Relaxed structures from a DFT study of the FeB-type TiSi(010) / 3.1 O atoms per nm² / FeB-type TiSi(010) junction

They can include metastable forms and reference structures, such as a clean host or a free molecule. Learned potentials proposed many of the starting structures, and made any amorphous part.

One of the parted halves (2 O, 31 Si and 32 Ti atoms), relaxed in r2SCAN with the first 24 atoms held:
65
Lattice="8.1992 0 0 2.1266 7.9186 0 0 0 38" pbc="T T F"
Ti 0 0 26.688
Si 2.729 0.376 26.688
Si 5.95 1.522 26.688
Ti 1.842 2.943 26.688
Ti 5.162 3.959 26.688
Si 7.892 4.336 26.688
Si 2.913 5.482 26.688
Ti 7.005 6.903 26.688
Si 6.374 0.028 28.504
Si 1.396 1.174 28.504
Ti 4.125 1.55 28.504
Ti 7.446 2.566 28.504
Si 3.338 3.987 28.504
Si 6.559 5.133 28.504
Ti 9.288 5.51 28.504
Ti 4.409 6.526 28.504
Ti 0 0 30.319
Si 2.729 0.376 30.319
Si 5.95 1.522 30.319
Ti 1.842 2.943 30.319
Ti 5.162 3.959 30.319
Si 7.892 4.336 30.319
Si 2.913 5.482 30.319
Ti 7.005 6.903 30.319
O 5.771 1.869 16.517
Si 1.537 1.069 17.477
Si 3.334 4.113 17.496
Si 6.627 4.987 17.476
Ti 4.315 1.677 17.625
Ti 7.157 2.412 17.579
Ti 9.253 5.454 17.764
Ti 4.484 6.461 17.762
O 8.844 7.209 18.063
Ti 7.202 6.927 19.256
Ti 10.266 7.843 19.294
Si 2.788 0.392 19.382
Ti 1.866 2.933 19.377
Ti 5.16 4.012 19.44
Si 7.839 4.248 19.393
Si 2.93 5.431 19.431
Si 5.927 1.57 19.53
Si 6.393 0.011 21.249
Si 1.389 1.155 21.208
Si 6.594 5.176 21.221
Ti 9.293 5.472 21.233
Ti 4.403 6.528 21.22
Ti 4.107 1.547 21.27
Ti 7.448 2.57 21.281
Si 3.332 3.976 21.252
Si 2.711 0.372 23.054
Si 5.948 1.518 23.068
Ti 1.832 2.943 23.056
Ti 5.175 3.966 23.052
Si 7.884 4.346 23.061
Si 2.913 5.483 23.055
Ti 7 6.915 23.062
Ti 2.129 7.913 23.06
Si 6.375 0.031 24.873
Si 1.398 1.171 24.871
Ti 4.119 1.552 24.868
Ti 7.447 2.565 24.871
Si 3.338 3.991 24.867
Si 6.562 5.136 24.873
Ti 9.285 5.512 24.868
Ti 4.409 6.523 24.866

One of the parted halves (29 Si and 28 Ti atoms), relaxed in r2SCAN with the first 24 atoms held:
57
Lattice="8.1992 0 0 2.1266 7.9186 0 0 0 38" pbc="T T F"
Si 6.375 0.028 6.5
Si 1.396 1.174 6.5
Ti 4.126 1.55 6.5
Ti 7.446 2.566 6.5
Si 3.339 3.987 6.5
Si 6.559 5.133 6.5
Ti 9.289 5.51 6.5
Ti 4.41 6.526 6.5
Ti 0 0 8.316
Si 2.729 0.376 8.316
Si 5.95 1.522 8.316
Ti 1.843 2.943 8.316
Ti 5.163 3.959 8.316
Si 7.892 4.336 8.316
Si 2.914 5.482 8.316
Ti 7.005 6.903 8.316
Si 6.375 0.028 10.131
Si 1.396 1.174 10.131
Ti 4.126 1.55 10.131
Ti 7.446 2.566 10.131
Si 3.339 3.987 10.131
Si 6.559 5.133 10.131
Ti 9.289 5.51 10.131
Ti 4.41 6.526 10.131
Si 2.72 0.379 11.945
Si 5.951 1.511 11.941
Ti 1.841 2.958 11.95
Si 7.885 4.341 11.946
Si 2.921 5.474 11.947
Ti 5.168 3.949 11.955
Ti 6.996 6.91 11.961
Ti 2.128 7.91 11.955
Ti 4.124 1.553 13.739
Ti 7.427 2.562 13.75
Ti 9.301 5.504 13.749
Si 6.374 0.022 13.765
Si 1.391 1.192 13.752
Si 3.349 3.994 13.776
Si 6.552 5.138 13.766
Ti 4.402 6.527 13.766
Si 2.707 0.4 15.537
Si 7.9 4.347 15.534
Si 5.932 1.492 15.562
Ti 1.853 2.965 15.611
Ti 5.172 3.947 15.638
Si 2.921 5.47 15.611
Ti 7.013 6.912 15.619
Ti 2.141 7.911 15.598
Ti 7.52 2.521 17.186
Ti 4.118 1.474 17.315
Ti 9.197 5.587 17.275
Ti 4.532 6.525 17.29
Si 6.513 0.197 17.537
Si 1.52 1.089 17.453
Si 3.253 4.135 17.531
Si 6.639 4.904 17.516
Si 6.844 7.007 18.431

One of the parted halves (2 O, 27 Si and 28 Ti atoms), relaxed in r2SCAN with the first 24 atoms held:
57
Lattice="8.1992 0 0 2.1266 7.9186 0 0 0 38" pbc="T T F"
Ti 0 0 26.688
Si 2.729 0.376 26.688
Si 5.95 1.522 26.688
Ti 1.842 2.943 26.688
Ti 5.162 3.959 26.688
Si 7.892 4.336 26.688
Si 2.913 5.482 26.688
Ti 7.005 6.903 26.688
Si 6.374 0.028 28.504
Si 1.396 1.174 28.504
Ti 4.125 1.55 28.504
Ti 7.446 2.566 28.504
Si 3.338 3.987 28.504
Si 6.559 5.133 28.504
Ti 9.288 5.51 28.504
Ti 4.409 6.526 28.504
Ti 0 0 30.319
Si 2.729 0.376 30.319
Si 5.95 1.522 30.319
Ti 1.842 2.943 30.319
Ti 5.162 3.959 30.319
Si 7.892 4.336 30.319
Si 2.913 5.482 30.319
Ti 7.005 6.903 30.319
O 0.98 1.442 18.284
Si 2.496 5.302 19.224
O 5.153 6.296 19.168
Ti 8.266 0.277 19.342
Si 5.841 1.437 19.317
Ti 1.639 2.758 19.406
Si 7.911 4.485 19.369
Ti 5.177 4.308 19.5
Ti 6.861 6.844 19.612
Si 3.273 4.036 21.134
Ti 4.406 6.472 21.117
Si 6.392 0.107 21.206
Ti 7.468 2.563 21.219
Si 1.465 1.113 21.25
Ti 4.125 1.611 21.276
Si 6.647 5.064 21.345
Ti 9.259 5.566 21.346
Si 2.728 0.34 23.04
Ti 1.859 2.944 23.045
Si 2.935 5.491 23.04
Ti 8.198 0.018 23.064
Si 5.955 1.542 23.056
Ti 5.131 3.958 23.054
Si 7.913 4.292 23.113
Ti 7.019 6.914 23.051
Si 6.372 0.04 24.87
Si 1.409 1.17 24.869
Ti 4.121 1.558 24.863
Ti 7.451 2.55 24.889
Si 3.33 3.999 24.868
Si 6.558 5.128 24.874
Ti 9.293 5.525 24.875
Ti 4.414 6.519 24.868

One of the parted halves (2 O, 28 Si and 28 Ti atoms), relaxed in r2SCAN with the first 24 atoms held:
58
Lattice="8.1992 0 0 2.1266 7.9186 0 0 0 38" pbc="T T F"
Si 6.375 0.028 6.5
Si 1.396 1.174 6.5
Ti 4.126 1.55 6.5
Ti 7.446 2.566 6.5
Si 3.339 3.987 6.5
Si 6.559 5.133 6.5
Ti 9.289 5.51 6.5
Ti 4.41 6.526 6.5
Ti 0 0 8.316
Si 2.729 0.376 8.316
Si 5.95 1.522 8.316
Ti 1.843 2.943 8.316
Ti 5.163 3.959 8.316
Si 7.892 4.336 8.316
Si 2.914 5.482 8.316
Ti 7.005 6.903 8.316
Si 6.375 0.028 10.131
Si 1.396 1.174 10.131
Ti 4.126 1.55 10.131
Ti 7.446 2.566 10.131
Si 3.339 3.987 10.131
Si 6.559 5.133 10.131
Ti 9.289 5.51 10.131
Ti 4.41 6.526 10.131
Si 2.722 0.381 11.946
Si 5.954 1.509 11.947
Ti 1.837 2.954 11.946
Ti 5.168 3.945 11.947
Si 7.885 4.34 11.946
Si 2.918 5.468 11.947
Ti 7 6.914 11.946
Ti 2.132 7.904 11.947
Si 1.373 1.195 13.746
Si 6.536 5.154 13.746
Si 6.385 0.029 13.77
Ti 4.134 1.551 13.755
Ti 7.423 2.562 13.761
Si 3.349 3.988 13.77
Ti 9.297 5.51 13.755
Ti 4.386 6.522 13.761
Si 2.693 0.405 15.497
Si 7.856 4.365 15.497
Si 5.962 1.472 15.625
Ti 1.835 2.974 15.596
Ti 5.185 3.914 15.611
Si 2.925 5.431 15.625
Ti 6.999 6.934 15.596
Ti 2.149 7.873 15.61
Ti 4.021 1.428 17.342
Ti 7.446 2.691 17.336
Ti 9.183 5.388 17.342
Ti 4.41 6.65 17.336
Si 1.334 1.244 17.419
Si 6.497 5.205 17.418
Si 6.377 0.124 17.538
Si 3.34 4.084 17.539
O 2.537 0.476 18.395
O 7.701 4.436 18.394

One of the parted halves (28 Si and 28 Ti atoms), relaxed in r2SCAN with the first 24 atoms held:
56
Lattice="8.1992 0 0 2.1266 7.9186 0 0 0 38" pbc="T T F"
Ti 0 0 26.688
Si 2.729 0.376 26.688
Si 5.95 1.522 26.688
Ti 1.842 2.943 26.688
Ti 5.162 3.959 26.688
Si 7.892 4.336 26.688
Si 2.913 5.482 26.688
Ti 7.005 6.903 26.688
Si 6.374 0.028 28.504
Si 1.396 1.174 28.504
Ti 4.125 1.55 28.504
Ti 7.446 2.566 28.504
Si 3.338 3.987 28.504
Si 6.559 5.133 28.504
Ti 9.288 5.51 28.504
Ti 4.409 6.526 28.504
Ti 0 0 30.319
Si 2.729 0.376 30.319
Si 5.95 1.522 30.319
Ti 1.842 2.943 30.319
Ti 5.162 3.959 30.319
Si 7.892 4.336 30.319
Si 2.913 5.482 30.319
Ti 7.005 6.903 30.319
Si 2.585 0.491 19.328
Si 6.021 1.356 19.329
Si 7.748 4.449 19.329
Si 2.984 5.315 19.329
Ti 1.774 2.987 19.601
Ti 5.186 3.883 19.601
Ti 6.937 6.947 19.601
Ti 2.15 7.843 19.602
Ti 4.104 1.561 21.194
Ti 7.45 2.543 21.194
Ti 9.266 5.52 21.194
Ti 4.413 6.503 21.194
Si 6.364 0.042 21.269
Si 1.406 1.161 21.269
Si 3.327 4.001 21.269
Si 6.568 5.121 21.269
Ti 8.197 0.008 23.068
Si 2.735 0.366 23.057
Si 5.941 1.531 23.057
Ti 1.848 2.94 23.068
Ti 5.16 3.967 23.068
Si 7.898 4.326 23.057
Si 2.905 5.491 23.057
Ti 7.011 6.899 23.068
Si 6.371 0.039 24.876
Si 1.405 1.168 24.876
Ti 4.118 1.562 24.868
Ti 7.455 2.557 24.867
Si 3.334 3.999 24.876
Si 6.569 5.127 24.876
Ti 9.281 5.521 24.868
Ti 4.419 6.516 24.868
